Relaxed structures from a DFT study of an O vacancy near the interface of amorphous Al2O3 on amorphous InGaZn4O7

They can include metastable forms and reference structures, such as a clean host or a free molecule. Learned potentials proposed many of the starting structures, and made any amorphous part.

A reaction's end (Al52Ga11HIn11O154Zn44, charge +1), relaxed in r2SCAN:
273
Lattice="11 0 0 0 11 0 0 0 25.5228" pbc="T T T"
Al 3.611 1.339 0.045
Zn 3.521 4.369 0.092
Zn 0.549 1.33 0.214
O 5.578 3.933 0.155
O 8.543 7.671 0.238
Al 10.674 4.581 0.366
Zn 2.268 6.999 0.404
Zn 5.069 8.438 0.449
Ga 6.61 0.429 0.538
Zn 10.546 7.902 0.457
O 6.967 9.644 0.618
In 7.578 5.666 0.802
O 3.169 8.881 0.769
O 3.011 5.607 1.445
Zn 8.643 2.165 1.475
O 3.978 1.882 1.688
O 10.467 1.53 1.863
O 6.861 1.307 2.13
O 7.851 3.847 2.104
Zn 4.672 6.585 2.148
O 0.895 7.611 2.114
O 10.817 4.517 2.16
In 7.854 8.485 2.154
In 5.738 3.172 2.281
Zn 1.386 5.705 2.591
Zn 2.471 8.911 2.642
O 8.105 6.486 2.676
Zn 10.818 10.875 2.834
O 9.634 9.318 2.963
O 1.744 10.677 3.037
Ga 3.087 0.976 3.069
Zn 0.36 2.792 3.18
O 4.979 4.962 3.215
O 3.901 7.869 3.572
In 8.965 4.797 3.681
Zn 10.694 7.784 3.678
O 7.023 9.606 3.658
O 4.445 0.006 3.824
O 2.207 2.481 3.778
Zn 6.339 0.629 3.893
O 5.502 2.567 4.375
O 2.014 5.486 4.437
Zn 5.331 8.939 4.447
In 3.509 3.899 4.61
Ga 8.699 10.041 4.625
O 10.252 3.357 4.736
Zn 5.836 5.802 4.747
O 10.323 0.167 4.796
O 10.021 6.3 4.905
O 1.046 8.393 4.963
Zn 2.736 7.302 5.074
O 7.627 5.031 5.333
Zn 1.033 10.338 5.343
O 7.713 0.461 5.363
O 6.416 7.415 5.574
Zn 4.338 0.539 5.705
In 0.446 4.848 5.737
O 9.027 8.625 5.743
Zn 9.481 1.618 5.916
Ga 8.181 6.886 5.913
O 4.714 4.739 6.039
O 2.497 0.286 6.199
In 6.478 3.283 6.195
O 5.12 9.78 6.19
O 1.9 3.619 6.663
In 10.795 7.974 6.709
O 3.34 7.751 6.845
Zn 6.684 10.834 6.929
O 5.437 1.487 7.031
Zn 1.586 1.702 7.032
O 8.229 2.488 7.143
Zn 5.441 8.187 7.259
O 0.63 6.169 7.422
O 0.819 9.582 7.449
Zn 2.898 9.62 7.41
O 10.759 1.53 7.575
O 8.858 6.951 7.715
Zn 4.707 5.163 7.932
O 6.248 4.046 8.218
Zn 2.414 6.809 8.219
O 6.804 9.603 8.41
Zn 9.739 2.899 8.533
Ga 2.016 3.87 8.527
O 5.646 6.77 8.537
Zn 4.276 1.223 8.575
Zn 0.092 10.908 8.649
Zn 7.029 2.365 8.786
O 2.607 2.155 8.905
Zn 7.302 5.62 8.889
Zn 10.272 5.737 8.945
O 3.902 10.331 8.923
O 3.167 5.153 9.127
In 8.397 8.524 9.203
O 8.812 4.493 9.328
O 0.429 4.038 9.41
O 9.566 10.176 9.68
O 2.347 7.78 9.821
O 5.731 1.405 9.931
O 8.6 2.062 10.062
Zn 5.721 10.237 10.058
O 10.435 7.183 10.229
O 1.199 0.006 10.263
O 7.552 7.074 10.426
Zn 5.546 7.294 10.396
In 2.871 9.635 10.683
Ga 8.588 0.391 10.809
In 2.177 1.729 10.992
Ga 1.083 7.294 11.033
Ga 8.448 3.693 11.101
Zn 3.486 5.133 11.212
O 4.782 8.852 11.239
O 6.625 3.927 11.322
O 7.228 10.322 11.299
Ga 5.44 2.49 11.378
Zn 0.437 4.415 11.375
Zn 10.822 10.028 11.417
O 3.74 3.214 11.544
Zn 8.997 6.951 11.746
O 3.515 0.334 11.805
O 9.63 4.954 11.827
O 4.955 6.155 11.937
O 1.716 5.8 12.021
O 1.209 8.832 12.036
O 9.78 0.439 12.195
O 0.737 2.679 12.163
O 9.412 8.653 12.643
Zn 6.481 5.313 12.758
O 8.455 2.658 12.867
Zn 4.74 7.853 12.973
Zn 7.755 9.589 13.008
O 5.657 1.626 13.107
Ga 10.186 2.004 13.135
Al 4.143 0.543 13.409
O 8.011 6.232 13.599
Zn 0.023 8.583 13.677
Zn 9.671 5.276 13.784
O 3.013 7.539 13.865
Zn 4.298 3.29 14
Al 2.001 6.085 14.008
Ga 7.112 2.433 14.098
Zn 1.577 2.678 14.146
O 6.349 8.32 14.092
O 2.703 4.436 14.213
O 0.215 6.663 14.212
O 3.211 1.674 14.281
O 6.175 4.079 14.314
O 4.233 9.987 14.32
O 0.208 1.241 14.411
O 10.502 3.713 14.389
O 7.208 10.643 14.584
O 1.236 9.618 14.833
Al 2.861 8.926 14.928
Al 7.579 7.309 14.958
Al 5.795 9.754 15.231
Al 0.357 10.988 15.548
O 7.785 1.893 15.751
O 9.06 7.803 15.834
Al 8.122 0.186 15.96
Al 5.879 4.772 16.038
O 4.338 5.702 15.981
O 1.817 6.03 15.982
Al 0.161 6.713 16.042
O 9.701 10.413 15.953
O 4.572 3.254 16.133
Al 10.733 3.759 16.107
Al 2.954 4.437 16.117
O 1.475 3.255 16.247
O 6.832 6.364 16.225
O 5.309 0.159 16.544
O 10.089 5.406 16.585
O 3.184 8.421 16.581
O 6.388 8.905 16.678
O 7.365 4.141 16.986
Al 9.716 8.958 16.968
O 0.89 0.517 17.06
Al 4.808 1.787 17.075
O 0.319 8.192 17.067
O 9.829 2.843 17.244
Al 3.477 6.506 17.364
Al 1.592 1.989 17.511
Al 7.929 2.514 17.523
Al 8.513 5.372 17.52
O 7.721 0.035 17.715
Al 6.408 7.459 17.773
Al 1.909 8.658 17.808
O 3.262 1.529 17.925
O 3.05 4.734 17.903
Al 6.064 10.256 17.956
O 6.128 2.315 18.201
O 4.998 6.565 18.402
O 7.757 6.598 18.574
O 2.399 7.201 18.615
O 9.435 9.408 18.674
O 2.186 10.026 18.845
O 1.069 2.93 18.915
O 5.959 8.826 19.042
O 8.752 1.899 19.11
Al 10.165 3.063 19.095
O 9.145 4.567 19.088
Al 8.908 0.133 19.237
Al 3.289 0.346 19.244
O 5.044 0.099 19.35
Al 2.475 4.171 19.433
Al 5.704 3.092 19.709
Al 5.162 5.943 20.039
O 3.9 3.109 20.072
O 6.419 4.692 20.058
O 1.125 5.273 20.069
Al 8.151 5.598 20.145
Al 9.954 8.472 20.068
O 0.683 8.389 20.162
O 10.637 0.229 20.271
Al 1.992 6.955 20.319
Al 1.148 10.123 20.417
O 9.307 6.951 20.497
Al 4.974 8.687 20.502
O 3.557 5.594 20.636
O 7.725 10.8 20.563
O 2.403 0.422 20.792
Al 6.072 0.341 20.876
O 10.509 3.01 20.948
O 3.262 8.358 20.964
O 5.849 2.066 21.143
O 5.818 7.202 21.133
Al 0.578 4.322 21.414
Al 10.722 1.405 21.673
O 9.466 9.147 21.663
O 5.292 9.949 21.682
Al 4.171 2.628 21.816
O 2.204 3.726 22.046
O 8.327 5.504 22.074
O 1.808 6.636 22.137
Al 9.01 7.252 22.216
Al 8.371 10.465 22.23
O 0.912 10.055 22.371
Al 3.267 5.339 22.488
Al 2.316 0.312 22.585
O 9.227 1.089 22.556
Al 2.917 8.085 22.734
O 3.928 1.142 22.77
O 4.699 4.067 22.791
O 1.04 1.615 22.949
O 6.808 0.317 22.996
O 10.807 4.771 22.968
Al 5.896 7.356 22.952
O 4.182 6.855 23.137
O 7.605 7.838 23.065
Al 9.009 4.52 23.327
O 10.414 7.463 23.299
O 7.565 3.341 23.423
Al 10.576 9.287 23.381
Al 5.035 10.562 23.398
O 3.226 9.842 23.481
Al 7.897 1.606 23.59
Al 0.825 6.35 23.677
Al 1.639 3.261 23.783
Al 6.02 4.089 23.947
O 8.903 9.892 23.911
O 2.277 5.086 24.08
O 5.722 8.848 24.124
O 6.311 5.898 24.208
O 1.917 7.857 24.235
Al 7.67 8.817 24.595
O 3.039 2.744 24.76
H 5.556 6.077 24.801
Al 2.091 9.577 25.006
O 5.039 0.409 25.082
O 0.398 3.166 25.133
O 9.057 4.742 25.114
O 0.263 9.536 25.089
O 8.001 1.401 25.31
O 0.344 6.14 25.447
O 2.156 0.332 25.479

A reaction's end (Al52Ga11HIn11O154Zn44, charge +1), relaxed in r2SCAN:
273
Lattice="11 0 0 0 11 0 0 0 25.5228" pbc="T T T"
Al 3.621 1.301 0.04
Zn 3.49 4.316 0.012
Zn 0.571 1.301 0.197
O 5.52 3.976 0.198
O 8.584 7.687 0.2
Al 10.705 4.557 0.345
Zn 2.312 6.94 0.349
Zn 10.568 7.886 0.402
Zn 5.056 8.34 0.382
Ga 6.619 0.395 0.534
In 7.576 5.714 0.599
O 6.977 9.612 0.607
O 3.167 8.826 0.778
Zn 8.647 2.175 1.431
O 3.004 5.548 1.421
Zn 4.917 6.174 1.596
O 3.977 1.866 1.682
O 10.47 1.538 1.844
O 6.863 1.284 2.126
O 7.845 3.839 2.052
O 10.829 4.521 2.147
O 0.872 7.61 2.133
In 7.885 8.479 2.122
In 5.759 3.152 2.253
Zn 1.38 5.715 2.571
O 7.994 6.46 2.571
Zn 2.327 8.966 2.554
Zn 10.78 10.91 2.84
O 9.629 9.332 2.97
Ga 3.082 0.994 3.072
O 1.713 10.714 3.075
Zn 0.344 2.806 3.162
O 4.976 5.007 3.152
H 4.017 7.27 3.263
In 8.926 4.816 3.605
O 7.024 9.604 3.621
Zn 10.664 7.79 3.688
O 2.198 2.507 3.769
O 3.753 8.06 3.756
O 4.431 0.032 3.858
Zn 6.315 0.658 3.891
O 5.489 2.616 4.349
O 2 5.53 4.438
Zn 5.419 8.988 4.522
In 3.5 3.925 4.58
Ga 8.671 10.056 4.614
O 10.22 3.372 4.71
Zn 5.847 5.807 4.681
O 10.286 0.187 4.8
O 9.969 6.302 4.856
O 0.961 8.419 5.009
Zn 2.569 7.304 5.228
O 7.609 5.047 5.299
O 7.676 0.469 5.355
Zn 0.992 10.364 5.356
O 6.374 7.42 5.555
Zn 4.298 0.533 5.737
In 0.398 4.86 5.715
O 8.976 8.634 5.731
Zn 9.454 1.648 5.902
Ga 8.149 6.89 5.898
O 4.698 4.783 5.999
O 2.458 0.285 6.224
In 6.457 3.306 6.181
O 5.125 9.807 6.232
O 1.865 3.645 6.651
In 10.715 8.012 6.76
O 3.308 7.793 6.908
O 5.407 1.517 7.023
Zn 1.56 1.728 7.026
Zn 6.68 10.878 6.956
O 8.199 2.503 7.134
Zn 5.407 8.223 7.3
O 0.597 6.194 7.394
O 0.766 9.605 7.482
Zn 2.817 9.646 7.48
O 10.732 1.552 7.571
O 8.83 6.973 7.707
Zn 4.686 5.197 7.899
O 6.223 4.073 8.196
Zn 2.365 6.81 8.249
O 6.791 9.632 8.428
Zn 9.717 2.914 8.53
Ga 1.998 3.883 8.518
O 5.632 6.788 8.539
Zn 4.261 1.242 8.581
Zn 0.062 10.952 8.675
Zn 7.009 2.401 8.789
O 2.581 2.164 8.89
Zn 7.28 5.632 8.897
O 3.88 10.352 8.944
Zn 10.254 5.746 8.95
O 3.155 5.163 9.11
In 8.37 8.545 9.233
O 8.791 4.504 9.324
O 0.412 4.063 9.402
O 9.548 10.193 9.693
O 2.33 7.792 9.839
O 5.723 1.421 9.927
O 8.584 2.074 10.06
Zn 5.701 10.256 10.078
O 10.422 7.196 10.225
O 1.185 0.016 10.276
O 7.537 7.076 10.433
Zn 5.528 7.297 10.405
In 2.856 9.641 10.711
Ga 8.57 0.408 10.822
In 2.175 1.735 10.99
Ga 1.064 7.302 11.05
Ga 8.441 3.701 11.108
Zn 3.477 5.135 11.217
O 4.771 8.858 11.247
O 6.616 3.937 11.316
O 7.219 10.324 11.306
Ga 5.431 2.5 11.383
Zn 0.432 4.419 11.374
Zn 10.803 10.036 11.435
O 3.728 3.217 11.508
O 3.519 0.344 11.806
O 9.627 4.963 11.824
Zn 8.985 6.954 11.757
O 4.948 6.156 11.94
O 1.709 5.803 12.018
O 1.196 8.842 12.047
O 9.765 0.453 12.203
O 0.734 2.686 12.156
O 9.411 8.661 12.638
Zn 6.475 5.316 12.765
O 8.456 2.67 12.864
Zn 4.74 7.854 12.984
Zn 7.749 9.585 13.015
O 5.662 1.63 13.105
Ga 10.19 2.017 13.143
Al 4.15 0.539 13.411
O 8.012 6.235 13.597
Zn 0.013 8.586 13.695
Zn 9.672 5.278 13.789
O 3.011 7.535 13.863
Zn 4.316 3.28 14.038
Al 2.006 6.077 14.014
Ga 7.12 2.433 14.102
Zn 1.591 2.676 14.141
O 6.349 8.316 14.094
O 2.719 4.43 14.206
O 0.217 6.664 14.21
O 3.22 1.669 14.284
O 6.186 4.079 14.316
O 4.236 9.981 14.317
O 0.226 1.239 14.399
O 10.509 3.711 14.382
O 7.208 10.633 14.59
O 1.243 9.618 14.834
Al 2.864 8.92 14.932
Al 7.578 7.308 14.965
Al 5.791 9.75 15.245
Al 0.37 10.994 15.547
O 7.803 1.883 15.745
O 9.059 7.811 15.829
O 9.716 10.411 15.942
Al 8.131 0.174 15.96
Al 5.893 4.767 16.046
O 4.345 5.69 15.992
O 1.817 6.005 15.971
Al 0.176 6.704 16.041
O 4.591 3.243 16.137
Al 10.751 3.754 16.103
Al 2.958 4.432 16.127
O 1.49 3.246 16.243
O 6.832 6.358 16.224
O 5.323 0.144 16.542
O 10.098 5.4 16.57
O 3.196 8.408 16.578
O 6.375 8.886 16.688
O 7.387 4.135 16.973
Al 9.734 8.957 16.962
O 0.901 0.521 17.058
Al 4.83 1.773 17.08
O 0.333 8.181 17.061
O 9.847 2.837 17.235
Al 3.51 6.484 17.392
Al 1.613 1.986 17.517
Al 7.953 2.511 17.515
Al 8.536 5.357 17.519
O 7.735 0.007 17.71
Al 6.424 7.444 17.786
Al 1.926 8.641 17.81
O 3.283 1.519 17.923
O 3.065 4.714 17.915
Al 6.078 10.232 17.965
O 6.159 2.304 18.188
O 5.024 6.54 18.423
O 7.779 6.582 18.564
O 2.418 7.185 18.614
O 9.469 9.41 18.665
O 2.209 10.017 18.832
O 1.089 2.92 18.92
O 8.772 1.885 19.096
Al 10.189 3.05 19.09
O 9.173 4.558 19.075
O 5.989 8.803 19.068
Al 8.928 0.122 19.232
Al 3.319 0.329 19.236
O 5.077 0.102 19.327
Al 2.51 4.16 19.467
Al 5.744 3.06 19.707
O 6.455 4.658 20.045
O 3.944 3.072 20.089
O 1.133 5.271 20.059
Al 8.182 5.592 20.136
Al 5.192 5.898 20.059
Al 9.99 8.479 20.06
O 0.718 8.384 20.15
O 10.662 0.225 20.262
Al 2.01 6.94 20.317
Al 1.173 10.121 20.407
O 9.328 6.966 20.469
O 3.572 5.544 20.623
Al 5.037 8.613 20.55
O 7.751 10.775 20.559
O 2.435 0.405 20.78
Al 6.094 0.305 20.856
O 10.514 3.001 20.941
O 3.308 8.306 20.967
O 5.908 2.033 21.142
O 5.854 7.125 21.175
Al 0.57 4.326 21.404
Al 10.725 1.398 21.665
O 9.52 9.155 21.657
O 5.306 9.934 21.668
Al 4.256 2.588 21.829
O 2.187 3.72 22.026
O 8.38 5.492 22.018
O 1.831 6.607 22.131
Al 9.028 7.245 22.192
Al 8.39 10.444 22.232
O 0.951 10.036 22.358
O 9.228 1.086 22.544
Al 3.281 5.297 22.483
Al 2.347 0.287 22.566
Al 2.973 8.034 22.733
O 3.962 1.105 22.759
O 4.709 4.04 22.81
O 1.053 1.582 22.936
O 6.828 0.271 23.009
O 10.805 4.759 22.966
O 7.631 7.888 23.008
Al 5.967 7.187 23.056
O 4.208 6.785 23.152
Al 8.975 4.515 23.317
O 10.432 7.449 23.287
O 7.551 3.325 23.433
Al 10.602 9.277 23.352
Al 5.065 10.518 23.391
O 3.256 9.81 23.482
Al 7.889 1.598 23.577
Al 1.634 3.219 23.746
Al 0.828 6.321 23.653
O 8.945 9.893 23.91
Al 6.034 4.186 23.976
O 2.274 5.047 24.071
O 5.74 8.797 24.123
O 6.552 5.843 24.178
O 1.943 7.828 24.219
Al 7.689 8.822 24.559
O 3.031 2.675 24.719
Al 2.116 9.543 24.985
O 5.049 0.372 25.083
O 0.428 3.135 25.131
O 9.108 4.699 25.1
O 0.294 9.515 25.068
O 7.999 1.375 25.3
O 0.375 6.127 25.443
O 2.175 0.283 25.515

A reaction's end (Al52Ga11HIn11O154Zn44, charge +1), relaxed in r2SCAN:
273
Lattice="11 0 0 0 11 0 0 0 25.5228" pbc="T T T"
Al 3.618 1.329 0.043
Zn 3.579 4.394 0.059
Zn 0.549 1.314 0.198
O 5.594 3.954 0.204
O 8.543 7.674 0.228
Al 10.687 4.567 0.347
Zn 4.997 8.692 0.341
Zn 2.249 6.963 0.357
Zn 10.537 7.9 0.416
Ga 6.622 0.418 0.532
In 7.512 5.611 0.615
O 6.927 9.615 0.624
O 3.141 8.866 0.776
H 5.501 7.263 1.222
O 2.969 5.596 1.436
Zn 8.644 2.153 1.461
O 3.976 1.857 1.693
O 10.465 1.52 1.85
O 6.86 1.279 2.132
O 7.834 3.813 2.066
O 10.786 4.522 2.147
O 0.876 7.612 2.114
In 7.86 8.447 2.136
In 5.731 3.154 2.287
Zn 4.45 6.543 2.327
Zn 1.336 5.704 2.581
O 7.793 6.413 2.554
Zn 2.412 8.915 2.639
Zn 10.789 10.875 2.829
O 9.614 9.303 2.961
O 1.716 10.678 3.048
Ga 3.07 0.969 3.069
Zn 0.326 2.794 3.171
O 4.925 4.92 3.255
In 8.887 4.815 3.606
O 3.842 7.903 3.614
O 7.005 9.563 3.639
Zn 10.694 7.796 3.683
O 2.179 2.473 3.772
O 4.424 10.988 3.827
Zn 6.318 0.611 3.883
O 5.492 2.542 4.379
O 1.98 5.493 4.428
Zn 5.321 8.938 4.467
In 3.457 3.879 4.647
Ga 8.669 10.026 4.614
O 10.202 3.364 4.709
O 10.293 0.159 4.788
Zn 5.817 5.776 4.763
O 9.947 6.298 4.809
O 1.008 8.395 4.99
Zn 2.682 7.299 5.108
O 7.608 5.022 5.319
Zn 1.011 10.348 5.342
O 7.683 0.439 5.355
O 6.389 7.401 5.575
Zn 4.327 0.536 5.705
In 0.383 4.853 5.702
O 9.003 8.618 5.74
Zn 9.459 1.617 5.899
Ga 8.16 6.879 5.907
O 4.687 4.719 6.051
O 2.483 0.286 6.191
In 6.462 3.266 6.191
O 5.103 9.776 6.204
O 1.863 3.627 6.634
In 10.759 8.003 6.744
O 3.321 7.753 6.857
Zn 6.67 10.828 6.937
O 5.423 1.478 7.036
Zn 1.567 1.703 7.017
O 8.21 2.473 7.137
Zn 5.423 8.182 7.272
O 0.593 6.171 7.382
Zn 2.882 9.626 7.417
O 0.805 9.601 7.456
O 10.741 1.533 7.562
O 8.847 6.951 7.706
Zn 4.693 5.149 7.943
O 6.238 4.037 8.214
Zn 2.384 6.8 8.214
O 6.788 9.592 8.414
Zn 9.722 2.896 8.524
Ga 1.994 3.868 8.504
O 5.633 6.759 8.541
Zn 4.262 1.223 8.58
Zn 0.078 10.927 8.658
Zn 7.017 2.359 8.789
O 2.585 2.153 8.881
Zn 7.284 5.611 8.898
Zn 10.252 5.734 8.936
O 3.888 10.332 8.928
O 3.139 5.151 9.114
In 8.381 8.523 9.221
O 8.797 4.488 9.325
O 0.41 4.044 9.391
O 9.556 10.176 9.677
O 2.324 7.782 9.808
O 5.722 1.399 9.933
O 8.591 2.058 10.061
Zn 5.707 10.235 10.065
O 10.42 7.182 10.216
O 1.188 0.008 10.266
O 7.54 7.064 10.43
Zn 5.533 7.286 10.401
In 2.858 9.63 10.687
Ga 8.578 0.388 10.812
In 2.175 1.727 10.983
Ga 1.068 7.291 11.028
Ga 8.442 3.689 11.103
Zn 3.475 5.126 11.217
O 4.769 8.846 11.239
O 6.618 3.926 11.321
O 7.226 10.305 11.294
Ga 5.431 2.49 11.379
Zn 0.429 4.413 11.362
Zn 10.811 10.026 11.422
O 3.729 3.207 11.505
O 3.512 0.331 11.802
O 9.625 4.954 11.822
Zn 8.988 6.945 11.751
O 4.947 6.148 11.94
O 1.707 5.798 12.012
O 1.202 8.828 12.031
O 0.732 2.68 12.149
O 9.769 0.438 12.197
O 9.413 8.652 12.635
Zn 6.476 5.31 12.763
O 8.457 2.66 12.865
Zn 4.74 7.85 12.979
Zn 7.755 9.583 13.012
O 5.658 1.625 13.106
Ga 10.19 2.004 13.133
Al 4.142 0.538 13.407
O 8.011 6.231 13.599
Zn 0.021 8.583 13.681
Zn 9.673 5.275 13.785
O 3.012 7.536 13.863
Zn 4.312 3.279 14.036
Al 2.002 6.08 14.009
Ga 7.118 2.429 14.101
Zn 1.583 2.683 14.139
O 6.349 8.318 14.093
O 2.718 4.435 14.206
O 0.216 6.665 14.209
O 3.213 1.672 14.276
O 6.184 4.076 14.318
O 4.234 9.983 14.318
O 0.222 1.238 14.398
O 10.513 3.712 14.383
O 7.214 10.634 14.588
O 1.241 9.616 14.829
Al 2.864 8.921 14.931
Al 7.579 7.308 14.962
Al 5.793 9.755 15.238
Al 0.369 10.992 15.543
O 7.799 1.888 15.749
O 9.056 7.815 15.835
O 9.714 10.416 15.949
Al 8.13 0.179 15.962
Al 5.89 4.772 16.045
O 4.345 5.699 15.994
O 1.817 6.015 15.972
Al 0.173 6.711 16.04
O 4.585 3.25 16.139
Al 10.747 3.761 16.103
Al 2.957 4.442 16.124
O 1.487 3.254 16.244
O 6.832 6.364 16.226
O 5.323 0.156 16.537
O 10.097 5.407 16.573
O 3.19 8.416 16.582
O 6.367 8.893 16.688
O 7.385 4.142 16.975
Al 9.729 8.962 16.968
O 0.906 0.521 17.052
Al 4.826 1.78 17.083
O 0.329 8.188 17.064
O 9.845 2.845 17.239
Al 3.503 6.498 17.39
Al 1.608 1.991 17.513
Al 7.949 2.519 17.518
Al 8.532 5.367 17.519
O 7.731 0.015 17.714
Al 6.419 7.452 17.787
Al 1.92 8.652 17.815
O 3.276 1.53 17.926
O 3.059 4.729 17.912
Al 6.072 10.24 17.959
O 6.152 2.319 18.195
O 5.016 6.556 18.427
O 7.775 6.592 18.567
O 2.41 7.196 18.62
O 9.467 9.42 18.673
O 2.199 10.027 18.843
O 1.085 2.928 18.918
O 8.769 1.896 19.101
Al 10.186 3.061 19.096
O 9.17 4.568 19.08
O 5.986 8.817 19.071
Al 8.926 0.133 19.236
Al 3.31 0.34 19.24
O 5.069 0.116 19.311
Al 2.498 4.17 19.454
Al 5.727 3.085 19.707
O 6.445 4.678 20.05
O 3.925 3.098 20.087
O 1.137 5.271 20.075
Al 8.177 5.604 20.137
Al 5.185 5.922 20.067
Al 9.985 8.493 20.073
O 0.712 8.396 20.172
O 10.66 0.235 20.272
Al 2.015 6.949 20.327
Al 1.17 10.132 20.42
O 9.319 6.979 20.477
O 3.568 5.574 20.637
Al 5.031 8.636 20.554
O 7.745 10.798 20.563
Al 6.087 0.334 20.829
O 2.437 0.415 20.795
O 10.521 3.007 20.95
O 3.302 8.328 20.975
O 5.879 2.052 21.139
O 5.846 7.149 21.187
Al 0.586 4.321 21.422
Al 10.731 1.405 21.682
O 9.5 9.17 21.668
O 5.296 9.975 21.653
Al 4.224 2.623 21.834
O 8.37 5.5 22.025
O 2.21 3.731 22.058
O 1.826 6.625 22.141
Al 9.019 7.251 22.2
Al 8.373 10.464 22.24
O 0.931 10.068 22.377
Al 3.282 5.327 22.501
Al 2.337 0.312 22.586
O 9.231 1.093 22.559
Al 2.961 8.059 22.741
O 3.951 1.139 22.785
O 4.715 4.071 22.808
O 6.818 0.305 23.016
O 1.059 1.614 22.955
O 10.808 4.777 22.968
O 7.626 7.87 23.032
Al 5.951 7.205 23.07
O 4.197 6.817 23.166
Al 8.986 4.519 23.311
O 10.421 7.467 23.291
O 7.552 3.342 23.421
Al 10.581 9.293 23.362
Al 5.058 10.564 23.367
O 3.25 9.83 23.482
Al 7.89 1.618 23.583
Al 0.818 6.339 23.657
Al 1.666 3.254 23.791
O 8.917 9.898 23.922
Al 6.038 4.195 23.974
O 2.283 5.084 24.097
O 5.745 8.842 24.091
O 6.5 5.871 24.234
O 1.919 7.86 24.223
Al 7.679 8.812 24.571
O 3.074 2.745 24.763
Al 2.082 9.573 24.987
O 5.031 0.351 25.103
O 0.438 3.155 25.146
O 9.093 4.692 25.095
O 0.263 9.538 25.083
O 8.003 1.386 25.305
O 0.341 6.141 25.438
O 2.164 0.323 25.471
